Relaxed structures: Zn0.0625Cd0.9375Se/Cd0.5625Mg0.4375Se on Zn0.125Cd0.875Se(001)

Each layer is strained to the substrate's lattice, and an alloy is one quasirandom cell.

A superlattice of the two layers (Cd35Mg11Se48Zn2), relaxed in r2SCAN:
96
Lattice="8.5659 0 0 0 8.5659 0 0 0 36.3869" pbc="T T T"
Cd 4.287 4.296 0.722
Cd 8.559 4.294 0.706
Cd 4.284 8.556 0.735
Zn 8.554 8.554 0.716
Se 2.02 8.563 2.144
Se 2.137 4.283 2.248
Se 6.537 8.556 2.161
Se 6.425 4.289 2.264
Cd 2.121 2.109 3.754
Cd 6.44 2.11 3.758
Cd 2.121 6.454 3.757
Cd 6.442 6.453 3.777
Se 0 2.14 5.333
Se 4.279 2.133 5.3
Se 0.005 6.424 5.341
Se 4.276 6.431 5.307
Cd 0.001 0.002 6.883
Cd 4.281 0.002 6.871
Cd 0.001 4.28 6.887
Cd 4.281 4.28 6.877
Se 2.142 8.565 8.426
Se 6.423 8.565 8.424
Se 2.134 4.282 8.453
Se 6.43 4.282 8.451
Cd 2.112 2.125 9.997
Cd 6.455 2.125 9.996
Cd 2.112 6.439 9.998
Cd 6.454 6.439 9.998
Se 4.283 2.141 11.5
Se 4.283 6.422 11.504
Se 0.001 2.028 11.606
Se 0 6.537 11.609
Zn 0.002 0.001 13.034
Cd 4.281 0 13.047
Cd 0.003 4.281 13.03
Cd 4.281 4.28 13.043
Se 2.029 0.001 14.471
Se 6.537 0.004 14.464
Se 2.14 4.279 14.584
Se 6.427 4.276 14.576
Cd 2.13 2.105 16.09
Cd 6.436 2.105 16.085
Cd 2.131 6.458 16.082
Cd 6.435 6.458 16.066
Se 4.285 2.159 17.644
Se 4.29 6.4 17.628
Se 8.558 6.441 17.637
Se 8.564 2.126 17.655
Mg 4.294 4.285 19.104
Cd 8.553 4.29 19.177
Cd 4.296 8.557 19.174
Cd 8.555 8.56 19.214
Se 2.212 4.343 20.618
Se 6.351 4.281 20.661
Se 2.153 8.521 20.736
Se 6.415 8.562 20.774
Mg 6.419 2.171 22.136
Mg 6.416 6.388 22.145
Cd 2.153 2.186 22.169
Mg 2.149 6.395 22.164
Se 8.504 2.206 23.637
Se 4.288 6.358 23.589
Se 8.561 6.354 23.574
Se 4.353 2.203 23.654
Mg 4.301 4.3 25.126
Mg 8.551 4.299 25.124
Cd 4.304 8.545 25.092
Cd 8.547 8.545 25.09
Se 2.145 4.286 26.518
Se 6.424 4.354 26.575
Se 2.147 8.564 26.625
Se 6.421 8.517 26.685
Cd 2.163 2.178 28.129
Cd 6.405 2.187 28.113
Cd 2.164 6.39 28.14
Mg 6.407 6.398 28.128
Se 8.563 2.166 29.648
Se 8.509 6.407 29.586
Se 4.288 2.218 29.716
Se 4.345 6.34 29.658
Cd 4.305 8.545 31.139
Cd 8.546 8.549 31.138
Mg 4.298 4.299 31.229
Cd 8.544 4.308 31.2
Se 2.171 4.349 32.688
Se 2.138 8.501 32.66
Se 6.43 8.561 32.727
Se 6.388 4.29 32.752
Cd 2.113 2.127 34.148
Mg 6.449 2.127 34.152
Mg 2.113 6.442 34.18
Mg 6.444 6.441 34.174
Se 4.279 6.429 35.546
Se 4.334 2.141 35.588
Se 8.561 6.535 35.647
Se 8.515 2.03 35.686
